Relaxed structures from a DFT study of Te on Se's site in free-standing monolayer 1T-ZrSe2

They can include metastable forms and reference structures, such as a clean host or a free molecule. Learned potentials proposed many of the starting structures, and made any amorphous part.

A slab (Se71TeZr36, charge +2), relaxed in r2SCAN+rVV10:
108
Lattice="22.7573 0 0 -11.3786 19.7084 0 0 0 19" pbc="T T F"
Se 20.888 1.009 7.708
Se 0.067 4.392 7.731
Se 18.878 4.466 7.708
Se 13.236 1.105 7.847
Se 17.024 1.079 7.757
Se 3.908 4.433 7.805
Se 1.966 7.703 7.83
Se 3.777 17.484 7.843
Se 1.88 1.118 7.876
Se 5.694 1.102 7.901
Se 9.465 1.106 7.903
Se 7.617 4.407 7.912
Se 11.361 4.431 7.929
Se 15.103 4.452 7.874
Se -1.891 7.607 7.928
Se 5.802 7.732 7.886
Se 16.952 7.762 7.899
Se -0.005 10.928 7.92
Se 3.814 10.946 7.919
Se -1.919 14.213 7.94
Se 1.89 14.206 7.904
Se 5.716 14.193 7.923
Se 7.606 17.437 7.862
Se 11.403 17.392 7.887
Se -3.817 17.506 7.937
Se -0.028 17.501 7.89
Se 9.539 7.713 7.981
Se 13.281 7.721 8.025
Se -3.834 10.937 8
Se 7.649 10.977 7.981
Se -5.722 14.216 8.026
Se 9.529 14.218 8.015
Se -7.613 17.486 7.986
Se 11.416 10.978 8.072
Se 15.164 10.966 8.078
Se 13.279 14.234 8.075
Zr 20.769 3.268 8.996
Zr 11.362 19.527 9.242
Zr 17.009 3.254 9.326
Zr 2.028 3.367 9.277
Zr 0.128 6.588 9.337
Zr 18.761 6.668 9.267
Zr 7.535 19.69 9.319
Zr 3.811 0.021 9.448
Zr 13.259 3.266 9.43
Zr 3.87 6.61 9.378
Zr 1.881 16.411 9.44
Zr 5.666 16.424 9.421
Zr -0.014 19.697 9.441
Zr 3.759 19.688 9.364
Zr 7.59 0.001 9.476
Zr 5.762 3.305 9.471
Zr 9.506 3.285 9.482
Zr 7.616 6.593 9.505
Zr -1.878 9.842 9.482
Zr 1.936 9.887 9.487
Zr 5.715 9.867 9.507
Zr -3.771 13.149 9.538
Zr 0 13.13 9.483
Zr 3.8 13.153 9.479
Zr -5.669 16.439 9.535
Zr -1.893 16.422 9.493
Zr 11.355 6.578 9.561
Zr 15.084 6.555 9.577
Zr -5.704 9.918 9.648
Zr 9.501 9.873 9.599
Zr -7.585 13.15 9.647
Zr 7.576 13.123 9.555
Zr -9.445 16.4 9.635
Zr 9.426 16.376 9.552
Zr 13.268 9.864 9.67
Zr 11.376 13.143 9.665
Se 18.989 2.212 10.776
Se 15.201 2.175 10.945
Se 17.161 5.429 10.947
Se 2.012 5.526 10.916
Se 5.694 18.65 10.937
Se 9.491 18.73 10.93
Se 3.743 2.243 10.974
Se 7.583 2.196 11.048
Se 11.392 2.174 11.023
Se 5.701 5.488 11.017
Se -3.752 8.621 11.032
Se 0.016 8.663 10.998
Se 3.812 8.752 11.024
Se 0.012 15.325 11.037
Se 3.787 15.347 11.017
Se -1.891 18.624 11.037
Se 1.914 18.622 10.981
Se -9.581 18.754 11.013
Se -1.489 4.996 11.055
Se 13.284 5.413 11.097
Se 9.486 5.456 11.087
Se 7.573 8.754 11.101
Se -1.869 12.002 11.07
Se 1.899 12.03 11.051
Se 5.672 12.06 11.084
Se -3.774 15.342 11.092
Se 7.54 15.379 11.082
Se -5.71 18.664 11.058
Se 11.366 8.738 11.176
Se 15.192 8.72 11.169
Se -5.646 12.055 11.185
Se 9.452 12.056 11.173
Se 13.286 12.062 11.222
Se -7.565 15.382 11.179
Se 11.348 15.387 11.157
Te -0.158 2.71 11.292

A slab (Se71TeZr36, charge +2, net moment 2 μB), relaxed in r2SCAN+rVV10:
108
Lattice="22.7573 0 0 -11.3786 19.7084 0 0 0 19" pbc="T T F"
Se 1.884 1.101 7.814
Se 5.685 1.097 7.784
Se 9.481 1.098 7.77
Se 13.277 1.097 7.768
Se 17.076 1.095 7.779
Se 20.878 1.1 7.812
Se 0.003 4.362 7.809
Se 3.813 4.388 7.787
Se 7.589 4.381 7.781
Se 11.379 4.38 7.773
Se 15.171 4.38 7.775
Se 18.95 4.388 7.781
Se -1.894 7.658 7.776
Se 1.9 7.658 7.779
Se 5.695 7.665 7.781
Se 9.483 7.664 7.777
Se 13.276 7.664 7.774
Se 17.066 7.665 7.775
Se -3.795 10.946 7.767
Se 0.003 10.944 7.763
Se 3.8 10.945 7.772
Se 7.589 10.948 7.779
Se 11.38 10.95 7.779
Se 15.17 10.949 7.774
Se -5.694 14.233 7.772
Se -1.897 14.232 7.76
Se 1.901 14.231 7.761
Se 5.697 14.231 7.774
Se 9.485 14.23 7.786
Se 13.275 14.231 7.785
Se -7.591 17.52 7.786
Se -3.797 17.52 7.767
Se 0.001 17.519 7.76
Se 3.8 17.518 7.765
Se 7.595 17.519 7.785
Se 11.38 17.496 7.793
Zr 1.933 3.305 9.337
Zr 9.487 3.284 9.344
Zr 13.272 3.284 9.34
Zr 20.826 3.304 9.334
Zr -3.798 6.582 9.349
Zr 11.38 6.57 9.343
Zr 15.167 6.572 9.346
Zr -5.69 9.856 9.34
Zr -1.895 9.858 9.331
Zr 1.898 9.859 9.334
Zr 5.694 9.856 9.347
Zr 9.485 9.852 9.347
Zr 13.275 9.853 9.344
Zr -7.583 13.135 9.347
Zr -3.79 13.138 9.331
Zr 0.002 13.14 9.326
Zr 3.793 13.138 9.334
Zr 7.586 13.135 9.35
Zr -5.683 16.42 9.339
Zr -1.893 16.422 9.327
Zr 1.896 16.422 9.327
Zr 5.686 16.42 9.338
Zr -3.786 19.704 9.337
Zr 0.002 19.706 9.33
Zr 3.791 19.704 9.333
Zr 11.382 19.667 9.341
Zr 5.705 3.282 9.358
Zr 17.053 3.284 9.35
Zr 0.002 6.581 9.354
Zr 3.802 6.582 9.356
Zr 7.592 6.571 9.353
Zr 11.38 13.132 9.357
Zr -9.473 16.41 9.363
Zr 9.476 16.411 9.363
Zr -7.573 19.701 9.362
Zr 7.578 19.702 9.359
Se 3.808 2.186 10.925
Se 7.594 2.183 10.916
Se 11.382 2.184 10.906
Se 15.168 2.183 10.91
Se 18.952 2.187 10.92
Se -1.899 5.489 10.918
Se 1.901 5.489 10.922
Se 5.696 5.477 10.919
Se 9.488 5.472 10.912
Se 13.275 5.471 10.909
Se 17.065 5.476 10.912
Se -3.788 8.765 10.91
Se 0.001 8.769 10.909
Se 3.791 8.766 10.915
Se 7.588 8.761 10.915
Se 11.382 8.757 10.911
Se 15.174 8.76 10.91
Se -5.682 12.044 10.907
Se -1.893 12.046 10.898
Se 1.894 12.046 10.9
Se 5.685 12.045 10.911
Se 9.481 12.039 10.917
Se 13.281 12.039 10.915
Se -7.574 15.324 10.919
Se -3.786 15.327 10.901
Se 0.002 15.327 10.895
Se 3.789 15.328 10.901
Se 7.577 15.326 10.92
Se 11.38 15.321 10.924
Se -9.47 18.603 10.928
Se -5.678 18.607 10.916
Se -1.892 18.609 10.9
Se 1.896 18.609 10.898
Se 5.68 18.609 10.913
Se 9.473 18.603 10.927
Te 0.001 2.191 11.24

A slab (Se71TeZr36, charge +2), relaxed in r2SCAN+rVV10:
108
Lattice="22.7573 0 0 -11.3786 19.7084 0 0 0 19" pbc="T T F"
Se 1.886 1.1 7.797
Se 5.694 1.096 7.785
Se 9.487 1.099 7.792
Se 13.274 1.098 7.792
Se 17.066 1.094 7.784
Se 20.873 1.098 7.796
Se 0.002 4.368 7.794
Se 3.82 4.393 7.783
Se 7.598 4.384 7.796
Se 11.381 4.383 7.8
Se 15.163 4.384 7.794
Se 18.941 4.393 7.78
Se -1.898 7.666 7.782
Se 1.904 7.667 7.784
Se 5.702 7.67 7.796
Se 9.488 7.665 7.804
Se 13.274 7.665 7.802
Se 17.06 7.669 7.794
Se -3.797 10.948 7.79
Se 3.802 10.95 7.795
Se 7.592 10.946 7.803
Se 11.38 10.945 7.804
Se 15.169 10.946 7.799
Se 0.004 10.95 7.786
Se -5.691 14.228 7.79
Se -1.894 14.232 7.789
Se 1.901 14.232 7.793
Se 5.694 14.227 7.797
Se 9.483 14.221 7.799
Se 13.276 14.222 7.797
Se -7.586 17.513 7.785
Se -3.789 17.517 7.784
Se 0.003 17.518 7.79
Se 3.795 17.515 7.789
Se 7.588 17.51 7.787
Se 11.38 17.488 7.786
Zr 1.932 3.304 9.321
Zr 20.826 3.305 9.318
Zr 0.003 6.581 9.348
Zr -1.894 9.859 9.349
Zr -5.683 16.419 9.349
Zr -3.785 19.705 9.35
Zr 11.381 19.668 9.323
Zr 5.704 3.283 9.359
Zr 9.487 3.284 9.367
Zr 13.272 3.283 9.366
Zr 17.054 3.283 9.357
Zr -3.797 6.583 9.357
Zr 3.802 6.582 9.358
Zr 7.593 6.571 9.372
Zr 11.381 6.57 9.374
Zr 15.168 6.572 9.371
Zr -5.69 9.857 9.364
Zr 1.899 9.86 9.353
Zr 5.694 9.856 9.369
Zr 9.485 9.852 9.375
Zr 13.276 9.852 9.373
Zr -7.582 13.135 9.366
Zr -3.789 13.139 9.356
Zr 0.002 13.141 9.357
Zr 3.794 13.138 9.364
Zr 7.587 13.135 9.371
Zr 11.38 13.131 9.374
Zr -9.474 16.41 9.362
Zr -1.893 16.422 9.355
Zr 1.896 16.421 9.359
Zr 5.686 16.419 9.357
Zr 9.476 16.412 9.363
Zr -7.571 19.7 9.351
Zr 0.003 19.705 9.359
Zr 3.79 19.703 9.351
Zr 7.577 19.7 9.35
Se 3.803 2.185 10.915
Se 7.588 2.182 10.928
Se 11.381 2.184 10.932
Se 15.174 2.183 10.927
Se 18.959 2.186 10.913
Se -1.894 5.483 10.912
Se 1.899 5.484 10.914
Se 5.691 5.473 10.927
Se 9.485 5.471 10.938
Se 13.278 5.47 10.937
Se 17.072 5.473 10.924
Se -3.786 8.761 10.926
Se 0.001 8.761 10.919
Se 3.79 8.761 10.929
Se 7.587 8.759 10.939
Se 11.382 8.758 10.941
Se 15.177 8.76 10.936
Se -5.682 12.045 10.93
Se -1.893 12.043 10.923
Se 1.895 12.042 10.927
Se 5.688 12.044 10.937
Se 9.483 12.043 10.94
Se 13.281 12.043 10.938
Se -7.577 15.33 10.928
Se -3.79 15.33 10.922
Se 0.001 15.328 10.926
Se 3.794 15.33 10.929
Se 7.583 15.33 10.933
Se 11.381 15.327 10.93
Se -9.473 18.607 10.917
Se -5.685 18.611 10.919
Se -1.897 18.611 10.923
Se 1.899 18.612 10.925
Se 5.689 18.613 10.922
Se 9.475 18.607 10.917
Te 0.002 2.189 11.22

A slab (Se71TeZr36), relaxed in r2SCAN+rVV10:
108
Lattice="22.7573 0 0 -11.3786 19.7084 0 0 0 19" pbc="T T F"
Se 1.876 1.105 7.817
Se 5.685 1.093 7.769
Se 9.484 1.094 7.76
Se 13.277 1.095 7.766
Se 17.073 1.094 7.779
Se 20.877 1.106 7.822
Se -0.002 4.359 7.82
Se 3.802 4.385 7.782
Se 7.59 4.379 7.762
Se 11.382 4.38 7.762
Se 15.17 4.378 7.77
Se 18.956 4.385 7.789
Se -1.894 7.661 7.776
Se 1.892 7.662 7.774
Se 5.689 7.668 7.764
Se 9.484 7.665 7.759
Se 13.276 7.664 7.762
Se 17.067 7.666 7.769
Se -3.792 10.948 7.764
Se 0 10.95 7.765
Se 7.586 10.949 7.763
Se 11.379 10.948 7.76
Se 15.172 10.948 7.762
Se 3.793 10.95 7.764
Se -5.688 14.232 7.76
Se -1.895 14.233 7.762
Se 1.897 14.234 7.766
Se 5.689 14.235 7.766
Se 9.479 14.232 7.767
Se 13.277 14.231 7.764
Se -7.587 17.523 7.769
Se -3.791 17.518 7.76
Se 0.002 17.518 7.763
Se 3.794 17.519 7.768
Se 7.587 17.524 7.777
Se 11.377 17.509 7.785
Zr 7.591 -0.001 9.324
Zr 11.38 0 9.327
Zr 15.169 -0.001 9.333
Zr 5.697 3.282 9.336
Zr 9.483 3.286 9.325
Zr 13.272 3.285 9.332
Zr 17.056 3.286 9.345
Zr -3.797 6.578 9.345
Zr 3.801 6.579 9.34
Zr 7.59 6.57 9.324
Zr 11.38 6.57 9.326
Zr 15.169 6.572 9.332
Zr -5.691 9.856 9.33
Zr -1.898 9.858 9.33
Zr 1.898 9.858 9.328
Zr 5.693 9.857 9.329
Zr 9.483 9.854 9.325
Zr 13.275 9.855 9.326
Zr -7.586 13.138 9.327
Zr -3.793 13.139 9.327
Zr 0.001 13.14 9.33
Zr 3.794 13.139 9.331
Zr 7.587 13.138 9.33
Zr 11.378 13.136 9.327
Zr -9.478 16.416 9.337
Zr -5.687 16.421 9.323
Zr -1.895 16.422 9.326
Zr 1.896 16.423 9.331
Zr 5.688 16.421 9.333
Zr 9.479 16.418 9.342
Zr 1.924 3.305 9.353
Zr 20.829 3.302 9.364
Zr 0.002 6.581 9.356
Zr -7.577 19.703 9.351
Zr 7.578 19.704 9.359
Zr 11.38 19.679 9.359
Se 3.825 2.184 10.911
Se 7.597 2.186 10.894
Se 11.377 2.189 10.893
Se 15.161 2.187 10.903
Se 18.935 2.185 10.92
Se -1.906 5.504 10.918
Se 1.908 5.502 10.914
Se 5.699 5.479 10.896
Se 9.484 5.475 10.89
Se 13.271 5.476 10.895
Se 17.058 5.48 10.904
Se -3.795 8.771 10.901
Se 0.001 8.774 10.904
Se 3.796 8.769 10.898
Se 7.589 8.76 10.891
Se 11.379 8.759 10.89
Se 15.169 8.762 10.894
Se -5.688 12.045 10.892
Se -1.897 12.047 10.894
Se 1.896 12.046 10.895
Se 5.689 12.043 10.895
Se 9.484 12.041 10.893
Se 13.276 12.041 10.891
Se -7.576 15.322 10.895
Se -3.791 15.328 10.891
Se -0.001 15.329 10.894
Se 3.79 15.327 10.897
Se 7.579 15.32 10.901
Se 11.381 15.318 10.898
Se -9.46 18.589 10.913
Se -5.676 18.606 10.897
Se -1.896 18.612 10.891
Se 1.893 18.612 10.896
Se 5.677 18.606 10.907
Se 9.464 18.589 10.918
Te 0.004 2.189 11.241

A slab (Se71TeZr36, charge +1, net moment 1 μB), relaxed in r2SCAN+rVV10:
108
Lattice="22.7573 0 0 -11.3786 19.7084 0 0 0 19" pbc="T T F"
Se 1.881 1.104 7.823
Se 5.685 1.097 7.787
Se 9.48 1.098 7.772
Se 13.275 1.098 7.767
Se 17.074 1.097 7.777
Se 20.88 1.103 7.818
Se 0.004 4.36 7.818
Se 3.809 4.385 7.794
Se 7.589 4.378 7.782
Se 11.379 4.381 7.774
Se 15.171 4.381 7.777
Se 18.953 4.386 7.788
Se -1.895 7.658 7.777
Se 1.898 7.658 7.777
Se 5.693 7.663 7.775
Se 9.484 7.663 7.773
Se 13.276 7.664 7.774
Se 17.067 7.664 7.776
Se -3.795 10.948 7.765
Se 0.002 10.947 7.76
Se 3.797 10.946 7.762
Se 7.59 10.946 7.767
Se 11.381 10.948 7.772
Se 15.171 10.949 7.772
Se -5.693 14.235 7.77
Se -1.898 14.234 7.76
Se 1.898 14.233 7.756
Se 5.694 14.233 7.761
Se 9.485 14.23 7.773
Se 13.278 14.233 7.779
Se -7.589 17.523 7.785
Se -3.795 17.521 7.769
Se -0.001 17.52 7.761
Se 3.796 17.519 7.76
Se 7.592 17.522 7.775
Se 11.383 17.503 7.792
Zr 11.381 -0.002 9.331
Zr 9.484 3.285 9.343
Zr 13.271 3.285 9.339
Zr 20.825 3.305 9.349
Zr 7.592 6.571 9.343
Zr 11.38 6.57 9.341
Zr 15.169 6.572 9.345
Zr -5.691 9.857 9.336
Zr -1.894 9.858 9.327
Zr 1.899 9.859 9.327
Zr 5.693 9.856 9.334
Zr 9.483 9.853 9.337
Zr 13.275 9.854 9.34
Zr -7.584 13.137 9.342
Zr -3.79 13.139 9.329
Zr 0.002 13.141 9.322
Zr 3.794 13.138 9.323
Zr 7.587 13.137 9.332
Zr 11.379 13.133 9.342
Zr -5.684 16.42 9.337
Zr -1.894 16.423 9.328
Zr 1.896 16.422 9.322
Zr 5.687 16.42 9.328
Zr 9.477 16.416 9.349
Zr -3.786 19.706 9.339
Zr 3.791 19.705 9.328
Zr 1.928 3.303 9.356
Zr 5.699 3.284 9.361
Zr 17.053 3.283 9.352
Zr -3.797 6.582 9.352
Zr 0.004 6.58 9.355
Zr 3.801 6.58 9.353
Zr -9.477 16.413 9.358
Zr -7.572 19.7 9.363
Zr 7.579 19.702 9.355
Zr 11.381 19.674 9.357
Se 3.817 2.183 10.929
Se 7.598 2.183 10.915
Se 11.382 2.184 10.904
Se 15.165 2.181 10.907
Se 18.945 2.183 10.92
Se -1.901 5.496 10.92
Se 1.904 5.5 10.923
Se 5.698 5.481 10.916
Se 9.487 5.474 10.909
Se 13.274 5.472 10.907
Se 17.063 5.478 10.911
Se -3.789 8.77 10.906
Se 0.002 8.774 10.904
Se 3.794 8.772 10.905
Se 7.588 8.763 10.904
Se 11.38 8.759 10.905
Se 15.174 8.762 10.906
Se -5.682 12.044 10.902
Se -1.892 12.047 10.893
Se 1.897 12.048 10.891
Se 5.687 12.046 10.895
Se 9.48 12.042 10.903
Se 13.278 12.041 10.907
Se -7.573 15.322 10.913
Se -3.785 15.327 10.898
Se 0.003 15.327 10.891
Se 3.79 15.327 10.891
Se 7.576 15.322 10.903
Se 11.378 15.319 10.913
Se -9.465 18.596 10.928
Se -5.676 18.605 10.915
Se -1.891 18.608 10.9
Se 1.896 18.608 10.894
Se 5.678 18.605 10.904
Se 9.464 18.593 10.921
Te 0.002 2.189 11.244

A slab (Se71TeZr36, charge +2), relaxed in HSE06:
108
Lattice="22.7534 0 0 -11.3767 19.705 0 0 0 19" pbc="T T F"
Se 20.888 1.019 7.695
Se 17.023 1.08 7.736
Se 0.069 4.392 7.741
Se 18.892 4.466 7.702
Se 13.234 1.1 7.827
Se 3.909 4.433 7.797
Se 15.1 4.447 7.846
Se 1.966 7.701 7.829
Se 7.599 17.434 7.835
Se 11.399 17.375 7.844
Se 3.773 17.479 7.827
Se 1.878 1.125 7.862
Se 5.696 1.103 7.883
Se 9.465 1.103 7.886
Se 7.615 4.406 7.898
Se 11.357 4.428 7.907
Se -1.883 7.597 7.928
Se 5.8 7.732 7.877
Se 16.928 7.774 7.852
Se -0.002 10.924 7.916
Se 3.808 10.941 7.915
Se -1.914 14.21 7.929
Se 1.887 14.201 7.897
Se 5.708 14.187 7.907
Se -3.81 17.501 7.919
Se -0.027 17.495 7.879
Se 9.532 7.71 7.964
Se 13.268 7.72 7.994
Se -3.828 10.938 7.979
Se 7.64 10.971 7.967
Se 11.405 10.972 8.047
Se 15.153 10.967 8.045
Se -5.718 14.213 8.002
Se 9.519 14.208 7.986
Se 13.274 14.226 8.041
Se -7.608 17.482 7.958
Zr 20.766 3.263 9.012
Zr 18.724 6.69 9.219
Zr 11.361 19.496 9.198
Zr 17.004 3.257 9.298
Zr 2.04 3.369 9.271
Zr 0.143 6.582 9.339
Zr 3.76 19.684 9.343
Zr 7.536 19.683 9.29
Zr 3.81 0.018 9.422
Zr 13.255 3.264 9.401
Zr 3.876 6.61 9.37
Zr 1.879 16.407 9.428
Zr 5.663 16.419 9.398
Zr -0.013 19.692 9.424
Zr 5.766 3.3 9.456
Zr 9.505 3.282 9.46
Zr 7.614 6.59 9.491
Zr 11.347 6.577 9.537
Zr 15.066 6.557 9.539
Zr -1.881 9.835 9.469
Zr 1.936 9.887 9.484
Zr 5.713 9.865 9.498
Zr -3.771 13.146 9.517
Zr -0.002 13.125 9.475
Zr 7.571 13.117 9.533
Zr 3.798 13.151 9.468
Zr -5.667 16.435 9.508
Zr -1.892 16.418 9.48
Zr 9.419 16.363 9.517
Zr -3.787 19.703 9.455
Zr -5.714 9.929 9.608
Zr 9.496 9.87 9.581
Zr 13.26 9.864 9.638
Zr -7.587 13.149 9.613
Zr 11.371 13.139 9.632
Zr -9.441 16.388 9.596
Se 18.981 2.207 10.756
Se 15.2 2.178 10.916
Se 17.15 5.441 10.905
Se 2.027 5.525 10.908
Se 5.697 18.647 10.91
Se 9.496 18.717 10.891
Se 3.749 2.234 10.955
Se 7.586 2.193 11.026
Se 11.394 2.175 10.999
Se 5.706 5.484 11.002
Se -3.774 8.622 10.996
Se 0.012 8.663 10.99
Se 3.814 8.751 11.015
Se 1.898 12.03 11.042
Se 0.012 15.322 11.024
Se 3.79 15.346 11
Se -1.891 18.621 11.017
Se 1.917 18.621 10.961
Se -9.585 18.739 10.973
Se -5.711 18.657 11.03
Se -1.453 4.967 11.077
Se 13.282 5.413 11.065
Se 9.488 5.452 11.066
Se 11.364 8.737 11.149
Se 15.183 8.721 11.13
Se 7.573 8.751 11.085
Se -1.876 11.998 11.053
Se 5.673 12.06 11.068
Se 9.451 12.056 11.146
Se -3.778 15.338 11.07
Se -7.568 15.376 11.144
Se 7.541 15.376 11.054
Se 11.346 15.381 11.119
Se -5.653 12.053 11.153
Se 13.281 12.06 11.187
Te -0.144 2.736 11.305

A slab (Se71TeZr36), relaxed in HSE06:
108
Lattice="22.7534 0 0 -11.3767 19.705 0 0 0 19" pbc="T T F"
Se 13.273 1.095 7.742
Se 11.373 4.377 7.746
Se 9.476 7.661 7.747
Se 13.274 7.663 7.744
Se 0 10.941 7.75
Se 3.791 10.941 7.748
Se 7.583 10.946 7.746
Se 11.377 10.951 7.746
Se -1.899 14.231 7.742
Se 1.896 14.229 7.734
Se 5.691 14.233 7.742
Se -0.003 17.516 7.737
Se 3.797 17.517 7.74
Se 5.674 1.095 7.794
Se 9.472 1.094 7.754
Se 17.079 1.094 7.768
Se 20.884 1.108 7.844
Se 0.004 4.353 7.848
Se 3.797 4.379 7.811
Se 7.578 4.374 7.769
Se 15.172 4.377 7.753
Se 18.963 4.38 7.794
Se 1.892 7.65 7.784
Se -1.887 7.652 7.779
Se 5.682 7.659 7.766
Se 17.071 7.663 7.759
Se -3.79 10.946 7.751
Se 15.171 10.951 7.75
Se -5.691 14.237 7.758
Se 9.482 14.236 7.76
Se 13.276 14.239 7.768
Se -7.59 17.53 7.793
Se -3.8 17.52 7.76
Se 7.594 17.526 7.772
Se 11.38 17.514 7.805
Se 1.876 1.106 7.855
Zr 7.589 -0.002 9.329
Zr 11.377 -0.001 9.303
Zr 15.166 -0.002 9.305
Zr 9.48 3.284 9.316
Zr 13.269 3.284 9.307
Zr 17.053 3.284 9.334
Zr -3.796 6.577 9.343
Zr 7.588 6.569 9.32
Zr 11.377 6.568 9.304
Zr 15.166 6.571 9.311
Zr -5.69 9.855 9.313
Zr -1.897 9.856 9.317
Zr 1.898 9.857 9.317
Zr 5.691 9.856 9.314
Zr 9.48 9.852 9.306
Zr 13.272 9.854 9.306
Zr -7.584 13.137 9.321
Zr -3.791 13.138 9.311
Zr 0.001 13.138 9.3
Zr 3.792 13.137 9.3
Zr 7.585 13.137 9.309
Zr 11.376 13.134 9.317
Zr -5.686 16.419 9.329
Zr -1.895 16.42 9.305
Zr 1.895 16.42 9.294
Zr 5.686 16.418 9.307
Zr 9.476 16.416 9.344
Zr 1.924 3.305 9.392
Zr 5.695 3.281 9.36
Zr 20.825 3.301 9.384
Zr 0.003 6.58 9.37
Zr 3.8 6.578 9.356
Zr -9.477 16.414 9.355
Zr -7.576 19.701 9.384
Zr 7.576 19.701 9.358
Zr 11.378 19.675 9.391
Se 3.829 2.186 10.941
Se 7.606 2.184 10.898
Se 11.38 2.184 10.87
Se 15.153 2.182 10.878
Se 18.921 2.182 10.921
Se -1.912 5.508 10.927
Se 1.908 5.51 10.935
Se 5.705 5.485 10.906
Se 9.488 5.475 10.876
Se 13.268 5.473 10.869
Se 17.049 5.479 10.889
Se -3.796 8.775 10.887
Se 0.001 8.783 10.898
Se 3.796 8.78 10.892
Se 7.589 8.764 10.875
Se 11.377 8.757 10.866
Se 15.165 8.76 10.872
Se -5.684 12.042 10.876
Se -1.892 12.049 10.872
Se 5.684 12.046 10.869
Se 9.477 12.038 10.873
Se 13.273 12.035 10.876
Se 1.896 12.052 10.868
Se -7.571 15.312 10.898
Se -3.781 15.322 10.877
Se 0.004 15.326 10.862
Se 3.786 15.325 10.862
Se 7.568 15.314 10.883
Se 11.373 15.308 10.899
Se -9.46 18.58 10.939
Se -5.666 18.598 10.911
Se -1.885 18.604 10.875
Se 1.893 18.604 10.862
Se 5.666 18.598 10.886
Se 9.451 18.581 10.927
Te -0.002 2.19 11.266

A slab (Se71TeZr36, charge -1, net moment 1 μB), relaxed in r2SCAN+rVV10:
108
Lattice="22.7573 0 0 -11.3786 19.7084 0 0 0 19" pbc="T T F"
Se 13.274 1.092 7.745
Se 11.375 4.377 7.743
Se 15.172 4.376 7.747
Se 13.275 7.664 7.744
Se 0.001 10.944 7.742
Se 3.794 10.945 7.746
Se 7.588 10.946 7.743
Se 15.172 10.953 7.747
Se -1.9 14.233 7.75
Se 1.897 14.231 7.74
Se 5.693 14.233 7.745
Se -0.003 17.518 7.746
Se 3.797 17.518 7.738
Se 1.882 1.1 7.839
Se 5.68 1.092 7.786
Se 9.476 1.093 7.757
Se 17.081 1.09 7.76
Se 20.885 1.103 7.83
Se 0.005 4.355 7.829
Se 3.802 4.378 7.787
Se 7.583 4.375 7.767
Se 18.967 4.379 7.769
Se -1.887 7.655 7.765
Se 1.896 7.652 7.771
Se 5.688 7.659 7.761
Se 9.48 7.662 7.75
Se 17.07 7.665 7.751
Se -3.792 10.949 7.75
Se 11.38 10.951 7.751
Se -5.691 14.236 7.762
Se 9.486 14.233 7.76
Se 13.278 14.237 7.769
Se -7.588 17.526 7.787
Se -3.798 17.519 7.759
Se 7.596 17.524 7.767
Se 11.384 17.512 7.787
Zr 7.591 -0.001 9.333
Zr 11.381 -0.001 9.314
Zr 15.171 -0.001 9.311
Zr 9.482 3.285 9.323
Zr 13.274 3.284 9.31
Zr 17.061 3.285 9.324
Zr -3.794 6.569 9.329
Zr 3.798 6.579 9.348
Zr 7.589 6.568 9.323
Zr 11.381 6.568 9.311
Zr 15.171 6.571 9.308
Zr -5.688 9.851 9.316
Zr -1.899 9.853 9.317
Zr 1.898 9.857 9.314
Zr 5.695 9.854 9.316
Zr 9.485 9.852 9.314
Zr 13.276 9.854 9.313
Zr -7.585 13.135 9.328
Zr -3.792 13.136 9.32
Zr 0.001 13.138 9.308
Zr 3.796 13.137 9.307
Zr 7.59 13.138 9.314
Zr 11.379 13.136 9.323
Zr -5.687 16.418 9.335
Zr -1.895 16.422 9.317
Zr 1.898 16.422 9.304
Zr 5.69 16.42 9.313
Zr 9.478 16.422 9.342
Zr 18.96 -0.002 9.351
Zr 1.929 3.302 9.374
Zr 5.694 3.284 9.356
Zr 20.836 3.297 9.372
Zr 0.002 6.577 9.355
Zr 13.278 16.414 9.357
Zr -7.573 19.7 9.373
Zr 11.384 19.673 9.38
Se 3.828 2.184 10.934
Se 7.605 2.185 10.91
Se 11.385 2.185 10.88
Se 15.161 2.185 10.887
Se 18.927 2.182 10.914
Se -1.909 5.509 10.916
Se 1.907 5.509 10.926
Se 5.705 5.484 10.905
Se 9.489 5.476 10.886
Se 13.277 5.474 10.875
Se 17.057 5.478 10.886
Se -3.794 8.769 10.892
Se 0.002 8.778 10.895
Se 3.797 8.776 10.898
Se 7.59 8.762 10.884
Se 11.381 8.757 10.884
Se 15.172 8.755 10.879
Se -5.683 12.04 10.885
Se -1.891 12.047 10.88
Se 1.899 12.048 10.875
Se 5.687 12.045 10.877
Se 9.481 12.039 10.883
Se 13.276 12.035 10.888
Se -7.573 15.315 10.913
Se -3.782 15.322 10.89
Se 0.007 15.326 10.881
Se 3.79 15.324 10.873
Se 7.573 15.317 10.895
Se 11.376 15.311 10.905
Se -9.46 18.586 10.935
Se -5.671 18.603 10.915
Se -1.885 18.608 10.887
Se 1.896 18.608 10.875
Se 5.673 18.603 10.89
Se 9.455 18.584 10.924
Te -0.002 2.192 11.262
